Relaxed structures from a DFT study of a Si dangling bond (backed by three O) near the interface of SiO2 on Si(001) under 1.5% biaxial tension

They can include metastable forms and reference structures, such as a clean host or a free molecule. Learned potentials proposed many of the starting structures, and made any amorphous part.

A periodic cell (H11O138Si266, charge +1), relaxed in HSE06:
415
Lattice="11.0519 11.0519 0 -11.0519 11.0519 0 0.5807 0.1501 29.684" pbc="T T T"
O -8.189 8.309 0.183
O 2.849 8.332 0.154
O -2.592 2.751 0.279
O -2.598 13.785 0.284
Si 1.702 7.217 0.61
Si 3.988 9.449 0.649
Si 1.705 18.259 0.628
Si -7.066 9.438 0.651
Si -9.728 12.321 0.719
Si 1.343 12.347 0.742
Si -6.582 15.229 0.659
Si 4.474 15.236 0.658
Si -1.743 20.3 0.737
Si -3.466 7.49 0.797
Si -1.755 9.235 0.767
Si -3.695 12.649 0.783
Si 7.371 12.658 0.783
Si -3.455 18.551 0.786
Si -1.482 3.824 0.882
Si -1.488 14.867 0.869
Si 2.88 5.508 1.849
Si -5.38 8.327 1.941
Si 5.676 8.328 1.931
Si 2.886 16.559 1.863
Si -2.608 5.593 1.992
Si 0.099 8.318 1.971
Si -8.185 11.06 1.984
Si 2.873 11.063 1.994
Si -2.604 16.647 1.979
Si 0.1 19.377 1.965
Si -2.626 11.011 2.084
Si 8.436 11.011 2.074
Si -5.293 13.858 2.057
Si 5.766 13.863 2.053
Si 0.068 2.64 2.159
Si 0.06 13.699 2.168
Si 4.299 6.875 3.247
Si 1.519 4.142 3.29
Si -6.75 6.869 3.259
Si -9.577 9.697 3.342
Si 1.477 9.696 3.343
Si -6.759 12.447 3.308
Si 4.301 12.454 3.311
Si 1.523 15.195 3.297
Si -3.975 4.223 3.395
Si -1.185 6.881 3.364
Si -4.097 9.708 3.383
Si 6.958 9.715 3.373
Si -3.973 15.276 3.384
Si -1.183 17.937 3.355
Si -1.266 12.333 3.493
Si 9.788 12.334 3.489
Si -8.15 8.273 4.613
Si 2.904 8.271 4.613
Si -2.641 19.341 4.646
Si -2.626 2.772 4.718
Si 0.178 5.505 4.699
Si -5.407 5.55 4.703
Si -2.641 8.289 4.655
Si -5.427 11.09 4.725
Si 5.629 11.089 4.724
Si -8.147 13.828 4.653
Si -2.629 13.827 4.717
Si 2.906 13.827 4.657
Si -5.409 16.602 4.692
Si 0.175 16.56 4.697
Si 0.144 11.006 4.783
Si 0.145 22.06 4.782
Si -1.218 4.131 6.04
Si -4.011 6.925 6.03
Si 1.55 6.905 6.014
Si -6.804 9.662 6.008
Si 4.25 9.663 6.007
Si -9.524 12.446 6.032
Si 1.529 12.443 6.033
Si -6.777 15.206 6.021
Si -1.219 15.185 6.038
Si 4.274 15.205 6.027
Si -4.013 17.978 6.022
Si 1.549 17.958 6.014
Si -1.273 9.635 6.06
Si -4.026 12.462 6.052
Si 7.028 12.461 6.053
Si -1.274 20.688 6.055
Si -2.624 16.573 7.349
Si 0.147 2.754 7.393
Si -2.621 5.52 7.353
Si 2.91 5.533 7.383
Si -5.403 8.308 7.367
Si 0.137 8.261 7.362
Si 5.649 8.306 7.365
Si -8.165 11.049 7.365
Si 2.887 11.046 7.365
Si -2.64 11.059 7.383
Si 8.413 11.057 7.382
Si -5.4 13.838 7.378
Si 0.145 13.806 7.391
Si 5.653 13.836 7.38
Si 2.908 16.585 7.384
Si 0.136 19.314 7.36
Si 1.53 4.139 8.72
Si -1.236 6.883 8.701
Si 4.288 6.921 8.731
Si -4.034 9.69 8.721
Si 1.499 9.664 8.701
Si 7.017 9.689 8.72
Si -6.784 12.445 8.688
Si -1.251 12.431 8.736
Si 4.268 12.443 8.689
Si 9.801 12.43 8.737
Si -4 15.207 8.712
Si 1.528 15.19 8.72
Si 7.053 15.206 8.713
Si -1.238 17.935 8.698
Si 4.287 17.973 8.731
Si 1.498 20.717 8.7
Si -2.636 8.27 10.012
Si 8.415 8.27 10.011
Si -5.423 11.095 10.048
Si 5.628 11.092 10.048
Si 0.137 16.558 10.049
Si 0.14 5.506 10.051
Si 2.883 8.307 10.063
Si 0.134 11.034 10.063
Si -8.132 13.814 10.06
Si -2.639 13.825 10.079
Si 2.919 13.813 10.059
Si 8.415 13.824 10.079
Si -5.367 16.586 10.062
Si 5.685 16.586 10.062
Si 2.883 19.36 10.062
Si 0.135 22.086 10.064
Si -1.235 4.15 11.415
Si 4.313 4.147 11.403
Si -3.986 6.914 11.404
Si 1.522 6.877 11.389
Si 7.065 6.913 11.404
Si -1.276 9.633 11.362
Si 9.775 9.632 11.361
Si -6.804 9.732 11.393
Si 4.247 9.731 11.394
Si -9.508 12.418 11.385
Si 1.543 12.417 11.385
Si -4.07 12.471 11.415
Si 6.982 12.47 11.414
Si -1.236 15.202 11.415
Si 4.313 15.198 11.402
Si 1.521 17.929 11.386
Si 0.173 2.744 12.699
Si 2.951 5.529 12.736
Si 0.082 8.214 12.696
Si -5.399 8.342 12.664
Si 5.652 8.34 12.664
Si -2.709 11.005 12.653
Si 8.343 11.004 12.651
Si 0.172 13.795 12.698
Si 2.951 16.581 12.733
Si 0.081 19.265 12.694
Si -2.608 5.534 12.78
Si -8.162 11.084 12.812
Si 2.89 11.083 12.812
Si -5.405 13.866 12.844
Si 5.647 13.866 12.841
Si -2.609 16.585 12.78
Si -1.301 12.381 13.888
Si 9.751 12.381 13.885
Si 1.581 4.114 14.047
Si 4.33 6.991 14.035
Si 1.456 9.579 13.989
Si 1.58 15.165 14.044
Si 4.33 18.044 14.032
Si 1.456 20.63 13.986
Si -4.067 9.67 14.072
Si 6.984 9.669 14.07
Si -1.242 6.891 14.168
Si -6.79 12.488 14.226
Si 4.263 12.488 14.223
Si -3.981 15.268 14.186
Si 7.071 15.269 14.183
Si -1.242 17.941 14.167
Si -0.017 10.917 15.211
Si 11.035 10.917 15.207
Si -2.532 13.758 15.337
Si 8.52 13.759 15.333
Si 0.223 5.458 15.404
Si -2.684 8.317 15.45
Si 2.859 8.284 15.363
Si 8.367 8.317 15.447
Si 0.223 16.507 15.403
Si 2.857 19.334 15.36
Si -5.228 5.84 15.47
Si 5.823 5.839 15.473
Si -5.379 11.065 15.492
Si 5.675 11.066 15.489
Si 3.073 3.029 15.58
Si 3.075 14.083 15.575
O 1.04 0.894 15.921
O 1.04 11.941 15.931
Si -0.784 3.691 16.575
Si -0.782 14.74 16.578
Si 4.252 4.708 16.683
Si 1.805 6.642 16.709
Si -6.957 9.752 16.689
Si 4.1 9.755 16.69
Si -1.543 9.907 16.695
Si 9.51 9.905 16.691
Si -3.664 12.22 16.713
Si 7.391 12.221 16.709
Si 4.253 15.761 16.678
Si 1.805 17.693 16.706
Si 0.822 2.043 17.038
O 2.336 2.64 17.045
Si -4.048 7.233 17.041
Si 7.007 7.231 17.041
Si 0.828 13.097 17.043
O 2.341 13.694 17.041
O 3.035 5.685 17.24
O -2.586 11.076 17.222
O 8.466 11.075 17.217
O 3.037 16.737 17.235
H -7.858 10.678 17.432
H 3.199 10.68 17.435
H -1.2 4.081 17.937
O -5.971 15.114 17.933
H -1.199 15.131 17.941
O 5.084 15.112 17.924
O 1.026 7.286 17.994
O -0.931 9.114 18.001
O -4.192 13.117 17.977
O 6.863 13.117 17.972
O 1.024 18.335 17.987
O -0.933 20.16 17.992
Si -5.566 8.657 18.173
Si 5.493 8.659 18.171
O 0.322 1.268 18.367
O 0.344 12.326 18.382
Si -4.652 14.518 18.644
Si 6.402 14.518 18.638
O -3.42 4.538 18.66
O -1.399 6.563 18.74
Si -0.323 7.789 18.719
O -3.421 15.589 18.666
O -1.399 17.611 18.735
Si -0.323 18.839 18.718
Si -2.971 6.101 18.898
Si -2.97 17.153 18.899
O -4.962 9.948 19.015
O 6.101 9.943 19.02
O -6.147 7.636 19.332
O 4.906 7.638 19.33
Si 0.067 1.233 19.952
Si 0.077 12.296 19.963
O -5.112 14.198 20.146
O 5.94 14.198 20.139
O 0.11 8.266 20.212
O 0.107 19.313 20.205
O -1.517 12.221 20.308
O 9.528 12.23 20.313
O 0.745 2.575 20.522
O -3.233 6.36 20.497
Si -5.255 10.525 20.503
Si 5.8 10.531 20.502
O -10.342 10.904 20.528
O 0.722 10.912 20.547
O 0.741 13.633 20.549
O -3.234 17.415 20.498
O -6.211 11.824 20.571
O 4.835 11.824 20.555
O -7.695 13.952 20.802
O 3.354 13.957 20.783
Si -6.356 7.786 20.934
Si 4.705 7.79 20.93
Si -6.207 13.384 21.002
Si 4.84 13.386 20.989
O 1.76 4.974 21.118
O -3.834 10.984 21.1
O 7.212 10.998 21.111
O 1.75 16.032 21.14
Si 0.045 9.574 21.157
Si 0.045 20.616 21.161
Si 1.896 3.345 21.34
O 3.177 7.344 21.259
O -6.001 9.329 21.323
O 5.051 9.333 21.324
O 3.171 18.393 21.255
Si -2.295 11.295 21.397
Si 8.759 11.291 21.4
Si 1.904 14.41 21.352
O -1.51 9.881 21.479
O 9.533 9.874 21.458
O -5.388 6.825 21.797
O 5.664 6.824 21.798
Si 2.455 6.117 22.023
Si -3.917 6.185 21.955
Si -3.91 17.243 21.959
Si 2.436 17.188 22.048
O -3.989 4.634 22.44
O -3.984 15.689 22.444
O -5.71 13.604 22.531
O 5.339 13.593 22.518
O 0.801 20.298 22.547
O 0.798 9.236 22.557
O -2.209 12.049 22.812
O 8.857 12.033 22.822
O 1.635 2.916 22.87
O 3.583 5.329 22.869
O 1.678 13.954 22.881
O 3.576 16.388 22.872
O 1.401 6.733 23.098
O -3.132 7.021 23.113
O 1.389 17.811 23.106
O -3.146 18.078 23.124
Si -4.741 14.589 23.371
Si 6.301 14.582 23.364
H 2.078 3.37 23.589
Si 0.68 8.057 23.629
H 2.101 14.44 23.594
Si 0.717 19.161 23.687
O -0.814 18.843 24.033
O -0.809 7.755 24.068
O -3.735 13.645 24.22
O 7.314 13.639 24.205
Si -2.833 12.296 24.266
Si 8.224 12.3 24.268
Si 4.017 5.175 24.398
O -5.647 15.426 24.431
O 5.394 15.405 24.424
Si 4.022 16.243 24.401
Si -2.303 7.301 24.466
Si -2.276 18.368 24.456
O -3.694 10.973 24.7
O 7.35 10.978 24.704
O 1.447 8.588 25.01
O 1.444 19.674 25.022
O 2.796 4.344 25.07
O 4.175 6.654 25.056
O 2.802 15.392 25.067
O 4.216 17.699 25.054
O -1.565 12.561 25.244
O -2.179 5.914 25.304
O 9.472 12.574 25.262
O -2.165 16.979 25.3
O -2.9 8.522 25.366
O 8.124 8.509 25.369
O -5.423 8.902 25.467
O 5.608 8.922 25.485
H -8.143 10.635 25.49
Si -4.006 9.689 25.658
Si 7.06 9.699 25.664
O 0.821 2.752 25.892
O 0.841 13.781 25.887
Si -6.345 7.736 26.147
Si 4.773 7.697 26.123
Si -8.804 9.49 26.126
Si 2.1 3.628 26.347
Si -0.666 13.336 26.332
Si 2.112 14.682 26.343
Si -0.675 2.274 26.363
Si 2.007 9.03 26.389
O -1.457 3.666 26.731
Si -1.895 5.234 26.748
O -7.655 8.489 26.744
O -1.45 14.715 26.699
Si -1.876 16.292 26.737
O 3.42 8.476 26.771
O 3.245 13.745 27.013
O -7.815 13.755 27.016
O -5.573 15.205 27.142
O 5.477 15.224 27.142
O 5.583 6.845 27.225
O -5.485 6.871 27.236
O 1.212 10.057 27.245
O -4.014 10.331 27.154
O 7.03 10.33 27.161
O 1.209 21.123 27.238
O 1.672 4.82 27.342
O 1.672 15.851 27.349
O -0.66 6.087 27.419
O -0.66 17.127 27.435
O -0.434 1.163 27.53
O -0.43 12.201 27.5
O -5.606 12.498 27.487
O 5.454 12.508 27.477
O -3.27 5.385 27.579
O -3.259 16.414 27.568
Si -6.369 13.904 27.724
Si 4.692 13.919 27.719
Si -4.844 16.496 27.818
Si 6.187 16.533 27.815
Si 11.282 10.896 28.237
Si -4.797 11.282 28.213
Si 6.257 11.296 28.215
Si 0.624 5.592 28.292
Si 0.191 10.938 28.286
Si 0.627 16.628 28.298
O 10.164 9.88 28.847
O 1.462 6.843 28.925
O -0.87 9.871 28.86
H -3.154 7.398 29.044
O -5.834 10.339 29.025
O 5.203 10.353 29.013
O 1.451 17.823 29.007
H -3.165 18.446 29.038
O -3.714 12.003 29.168
O 7.334 12.012 29.175
O -6.568 14.244 29.292
O 4.495 14.245 29.291
O 0.042 15.556 29.342
H 2.474 2.334 29.411
O 0.062 4.566 29.381
H 2.492 13.414 29.436
O -5.142 16.445 29.409
O 5.905 16.456 29.412
O -10.017 11.374 29.55
O 1.078 11.395 29.526

A periodic cell (H11O138Si266, net moment 1 μB), relaxed in HSE06:
415
Lattice="11.0519 11.0519 0 -11.0519 11.0519 0 0.5807 0.1501 29.684" pbc="T T T"
O -8.19 8.311 0.187
O 2.861 8.312 0.187
O -2.602 2.741 0.29
O -2.602 13.792 0.291
Si 1.703 7.21 0.628
Si 1.703 18.261 0.628
Si -1.747 9.25 0.744
Si -7.065 9.442 0.651
Si 3.987 9.443 0.651
Si -9.729 12.324 0.72
Si 1.323 12.325 0.722
Si -6.581 15.236 0.656
Si 4.472 15.236 0.657
Si -1.744 20.3 0.74
Si -3.456 7.498 0.791
Si -3.692 12.649 0.785
Si 7.361 12.649 0.784
Si -3.456 18.55 0.789
Si -1.483 3.814 0.871
Si -1.483 14.866 0.871
Si 2.886 5.51 1.863
Si -5.375 8.328 1.937
Si 5.677 8.328 1.936
Si 2.887 16.561 1.864
Si -2.601 5.595 1.98
Si 0.099 8.328 1.968
Si -8.185 11.062 1.986
Si 2.866 11.062 1.986
Si -2.602 16.647 1.979
Si 0.099 19.379 1.968
Si -2.621 11.01 2.082
Si 8.433 11.009 2.078
Si -5.292 13.862 2.054
Si 5.761 13.861 2.054
Si 0.067 2.641 2.162
Si 0.066 13.694 2.163
Si 1.522 4.142 3.294
Si -6.748 6.873 3.256
Si 4.305 6.873 3.255
Si -9.576 9.699 3.343
Si 1.476 9.699 3.343
Si -6.758 12.45 3.307
Si 4.294 12.45 3.307
Si 1.522 15.194 3.294
Si -3.972 4.224 3.385
Si -1.182 6.886 3.357
Si -4.095 9.711 3.38
Si 6.959 9.712 3.378
Si -3.972 15.277 3.385
Si -1.182 17.938 3.357
Si -1.264 12.335 3.491
Si 9.788 12.334 3.489
Si -8.149 8.273 4.613
Si 2.904 8.274 4.612
Si -2.626 2.775 4.715
Si 0.177 5.508 4.696
Si -5.404 5.55 4.697
Si -2.64 8.288 4.651
Si -5.426 11.091 4.723
Si 5.627 11.09 4.722
Si -8.147 13.827 4.656
Si -2.627 13.827 4.716
Si 2.905 13.827 4.656
Si -5.405 16.603 4.697
Si 0.176 16.56 4.696
Si -2.64 19.34 4.651
Si 0.145 11.008 4.784
Si 0.145 22.06 4.783
Si -1.218 4.133 6.038
Si -4.011 6.926 6.027
Si 1.55 6.906 6.013
Si -6.803 9.664 6.008
Si 4.249 9.664 6.007
Si -9.524 12.445 6.034
Si 1.528 12.445 6.034
Si 7.027 12.462 6.05
Si -6.776 15.206 6.023
Si -1.218 15.186 6.038
Si 4.276 15.206 6.023
Si -4.01 17.978 6.027
Si 1.55 17.958 6.013
Si -1.273 9.636 6.057
Si -4.025 12.462 6.05
Si -1.273 20.688 6.057
Si 0.146 2.755 7.392
Si -2.621 5.521 7.352
Si 2.909 5.534 7.382
Si -5.403 8.308 7.366
Si 0.137 8.261 7.361
Si 5.649 8.308 7.366
Si -8.165 11.048 7.366
Si 2.888 11.048 7.365
Si -2.639 11.059 7.381
Si 8.413 11.059 7.381
Si -5.399 13.838 7.379
Si 0.146 13.807 7.392
Si 5.653 13.838 7.378
Si -2.621 16.573 7.352
Si 2.909 16.585 7.382
Si 0.137 19.314 7.361
Si 1.53 4.139 8.72
Si -1.236 6.884 8.7
Si 4.288 6.922 8.73
Si -4.034 9.691 8.72
Si 1.499 9.664 8.7
Si 7.018 9.691 8.72
Si -6.783 12.444 8.689
Si -1.251 12.431 8.736
Si 4.269 12.444 8.688
Si 9.801 12.431 8.736
Si -3.999 15.207 8.713
Si 1.53 15.191 8.72
Si 7.053 15.207 8.712
Si -1.237 17.936 8.7
Si 4.288 17.973 8.731
Si 1.499 20.716 8.701
Si -2.636 8.271 10.012
Si 8.416 8.271 10.012
Si -5.423 11.094 10.048
Si 5.628 11.094 10.048
Si 0.139 5.507 10.05
Si 2.883 8.308 10.063
Si 0.135 11.034 10.063
Si -8.132 13.814 10.059
Si -2.638 13.824 10.079
Si 2.92 13.814 10.059
Si 8.414 13.824 10.079
Si -5.367 16.587 10.062
Si 0.139 16.559 10.05
Si 5.685 16.587 10.062
Si 2.883 19.36 10.063
Si 0.134 22.086 10.063
Si 4.313 4.147 11.403
Si -1.236 4.15 11.415
Si -3.986 6.914 11.404
Si 1.522 6.878 11.389
Si 7.065 6.914 11.404
Si -1.276 9.633 11.362
Si 9.776 9.633 11.362
Si -6.804 9.732 11.393
Si 4.247 9.732 11.393
Si -9.508 12.418 11.385
Si 1.544 12.418 11.385
Si -4.07 12.47 11.415
Si 6.982 12.47 11.415
Si -1.236 15.202 11.415
Si 4.313 15.199 11.403
Si 1.522 17.93 11.389
Si 0.172 2.743 12.698
Si 2.951 5.529 12.736
Si 0.081 8.214 12.696
Si -5.399 8.341 12.664
Si 5.652 8.341 12.664
Si -2.709 11.004 12.653
Si 8.343 11.004 12.653
Si 0.172 13.795 12.698
Si 2.951 16.581 12.736
Si 0.081 19.266 12.696
Si -2.609 5.534 12.78
Si -8.162 11.084 12.812
Si 2.89 11.084 12.812
Si -5.405 13.867 12.843
Si 5.647 13.867 12.843
Si -2.609 16.586 12.78
Si -1.3 12.381 13.887
Si 9.752 12.381 13.886
Si 1.58 4.113 14.046
Si 4.331 6.992 14.034
Si 1.456 9.579 13.988
Si 1.58 15.165 14.046
Si 4.331 18.044 14.034
Si 1.456 20.631 13.988
Si -4.068 9.669 14.071
Si 6.984 9.669 14.071
Si -1.243 6.891 14.168
Si -6.79 12.488 14.225
Si 4.262 12.488 14.224
Si -3.981 15.27 14.185
Si 7.071 15.27 14.185
Si -1.243 17.943 14.168
Si -0.017 10.917 15.21
Si 11.034 10.918 15.209
Si -2.531 13.758 15.335
Si 8.521 13.759 15.335
Si 0.223 5.457 15.403
Si -2.687 8.315 15.45
Si 2.858 8.284 15.363
Si 8.365 8.315 15.45
Si 0.223 16.508 15.403
Si 2.858 19.335 15.362
Si -5.227 5.841 15.474
Si 5.824 5.841 15.474
Si -5.379 11.065 15.49
Si 5.673 11.065 15.49
Si 3.073 3.03 15.578
Si 3.073 14.082 15.578
O 1.039 0.892 15.928
O 1.039 11.944 15.929
Si -0.783 3.69 16.577
Si -0.782 14.741 16.577
Si 4.253 4.709 16.681
Si 1.804 6.642 16.708
Si -6.953 9.753 16.691
Si 4.098 9.753 16.691
Si -1.543 9.905 16.692
Si 9.508 9.905 16.692
Si -3.663 12.221 16.71
Si 7.389 12.221 16.71
Si 4.253 15.76 16.68
Si 1.804 17.693 16.707
Si 0.823 2.043 17.044
O 2.338 2.64 17.043
Si -4.046 7.231 17.047
Si 7.006 7.231 17.047
Si 0.824 13.095 17.046
O 2.338 13.693 17.043
O 3.035 5.685 17.235
O -2.587 11.075 17.216
O 8.465 11.075 17.216
O 3.036 16.736 17.234
H -7.857 10.681 17.428
H 3.195 10.681 17.428
H -1.201 4.082 17.938
O -5.969 15.112 17.926
H -1.201 15.134 17.938
O 5.084 15.112 17.925
O 1.022 7.285 17.987
O -0.933 9.109 17.992
O -4.19 13.118 17.971
O 6.862 13.119 17.971
O 1.022 18.336 17.987
O -0.933 20.16 17.991
Si -5.563 8.658 18.175
Si 5.49 8.659 18.176
O 0.328 1.273 18.376
O 0.331 12.325 18.378
Si -4.651 14.518 18.642
Si 6.401 14.518 18.643
O -3.421 4.538 18.662
O -1.4 6.561 18.736
Si -0.323 7.789 18.722
O -3.421 15.589 18.66
O -1.4 17.612 18.734
Si -0.324 18.84 18.721
Si -2.969 6.1 18.909
Si -2.97 17.151 18.908
O -4.953 9.945 19.015
O 6.097 9.947 19.015
O -6.149 7.636 19.328
O 4.906 7.637 19.329
Si 0.073 1.237 19.964
Si 0.076 12.29 19.966
O -5.112 14.195 20.141
O 5.938 14.195 20.141
O 0.11 8.267 20.206
O 0.107 19.317 20.205
O -1.517 12.228 20.317
O 9.533 12.229 20.316
O 0.75 2.578 20.533
O -3.227 6.354 20.505
Si -5.249 10.526 20.503
Si 5.801 10.528 20.504
O -10.337 10.904 20.532
O 0.718 10.906 20.536
O 0.75 13.632 20.534
O -3.228 17.405 20.505
O -6.211 11.821 20.556
O 4.838 11.822 20.557
O -7.694 13.951 20.79
O 3.357 13.955 20.792
Si -6.354 7.784 20.933
Si 4.699 7.784 20.934
Si -6.208 13.381 20.997
Si 4.842 13.382 20.998
O 1.759 4.977 21.129
O -3.831 10.99 21.101
O 7.218 10.993 21.102
O 1.756 16.032 21.135
Si 0.052 9.567 21.17
Si 0.049 20.618 21.167
Si 1.905 3.353 21.348
O 3.175 7.338 21.252
O -5.996 9.327 21.319
O 5.055 9.328 21.319
O 3.174 18.391 21.253
Si -2.289 11.292 21.405
Si 8.76 11.293 21.404
Si 1.903 14.408 21.352
O -1.511 9.877 21.467
O 9.538 9.877 21.463
O -5.386 6.818 21.788
O 5.667 6.82 21.79
Si 2.442 6.129 22.044
Si -3.914 6.183 21.968
Si -3.913 17.236 21.968
Si 2.442 17.184 22.049
O -3.991 4.628 22.442
O -3.991 15.681 22.444
O -5.706 13.587 22.522
O 5.346 13.588 22.522
O 0.807 20.294 22.548
O 0.811 9.241 22.55
O -2.201 12.039 22.823
O 8.851 12.039 22.822
O 1.662 2.905 22.875
O 3.58 5.33 22.869
O 1.659 13.959 22.878
O 3.581 16.384 22.872
O 1.392 6.751 23.098
O -3.151 7.019 23.13
O 1.397 17.809 23.106
O -3.147 18.071 23.128
Si -4.748 14.578 23.373
Si 6.304 14.579 23.373
H 2.088 3.375 23.596
H 2.088 14.427 23.599
Si 0.714 8.096 23.683
Si 0.716 19.154 23.687
O -0.817 7.775 24.012
O -0.814 18.829 24.017
O -3.737 13.636 24.214
O 7.317 13.637 24.214
Si -2.83 12.292 24.276
Si 8.223 12.292 24.275
Si 4.018 5.184 24.403
O -5.661 15.4 24.428
O 5.393 15.402 24.428
Si 4.019 16.237 24.405
Si -2.279 7.313 24.462
Si -2.277 18.367 24.462
O -3.698 10.97 24.704
O 7.355 10.972 24.703
O 4.213 6.644 25.05
O 1.434 8.596 25.031
O 1.436 19.668 25.026
O 2.796 4.337 25.065
O 2.798 15.387 25.066
O 4.212 17.696 25.055
O -2.157 5.924 25.303
O -1.574 12.566 25.26
O 9.478 12.567 25.26
O -2.159 16.978 25.304
O -2.901 8.519 25.372
O 8.151 8.521 25.371
O -5.423 8.899 25.471
O 5.629 8.9 25.468
H -8.15 10.631 25.487
Si -4.002 9.684 25.661
Si 7.05 9.686 25.66
O 0.823 2.747 25.892
O 0.822 13.798 25.892
Si -6.346 7.734 26.147
Si 4.711 7.732 26.142
Si -8.809 9.487 26.127
Si 2.241 9.483 26.129
Si 2.099 3.633 26.344
Si 2.1 14.684 26.344
Si -0.674 2.277 26.36
Si -0.675 13.33 26.359
O -1.465 3.663 26.72
Si -1.891 5.238 26.746
O -7.659 8.487 26.743
O -1.464 14.717 26.718
Si -1.89 16.292 26.746
O 3.396 8.479 26.751
O -7.819 13.756 27.02
O 3.232 13.754 27.023
O -5.583 15.218 27.146
O 5.465 15.221 27.147
O -5.496 6.867 27.241
O 5.562 6.865 27.235
O 1.192 10.063 27.242
O -4.023 10.332 27.157
O 7.028 10.333 27.156
O 1.207 21.121 27.241
O 1.667 4.816 27.342
O 1.667 15.867 27.341
O -0.436 1.164 27.531
O -0.676 6.076 27.451
O -0.44 12.22 27.534
O -5.605 12.509 27.49
O 5.448 12.511 27.49
O -0.675 17.129 27.452
O -3.279 5.38 27.564
O -3.276 16.43 27.567
Si -6.372 13.915 27.723
Si 4.679 13.916 27.724
Si -4.866 16.526 27.811
Si 6.183 16.528 27.811
Si 0.221 10.905 28.241
Si 11.281 10.899 28.237
Si -4.8 11.289 28.212
Si 6.252 11.29 28.211
Si 0.621 5.58 28.298
Si 0.622 16.631 28.298
O -0.894 9.889 28.858
O 10.165 9.883 28.853
O 1.445 6.778 29.01
H -3.162 7.394 29.044
O -5.841 10.348 29.027
O 5.211 10.35 29.027
O 1.447 17.828 29.01
H -3.163 18.446 29.043
O -3.721 12.004 29.177
O 7.332 12.004 29.176
O -6.57 14.247 29.297
O 4.483 14.247 29.298
H 2.477 2.338 29.417
O 0.054 4.508 29.353
H 2.478 13.392 29.42
O 0.053 15.559 29.352
O -5.146 16.452 29.411
O 5.907 16.452 29.413
O 1.035 11.379 29.55
O -10.015 11.375 29.55
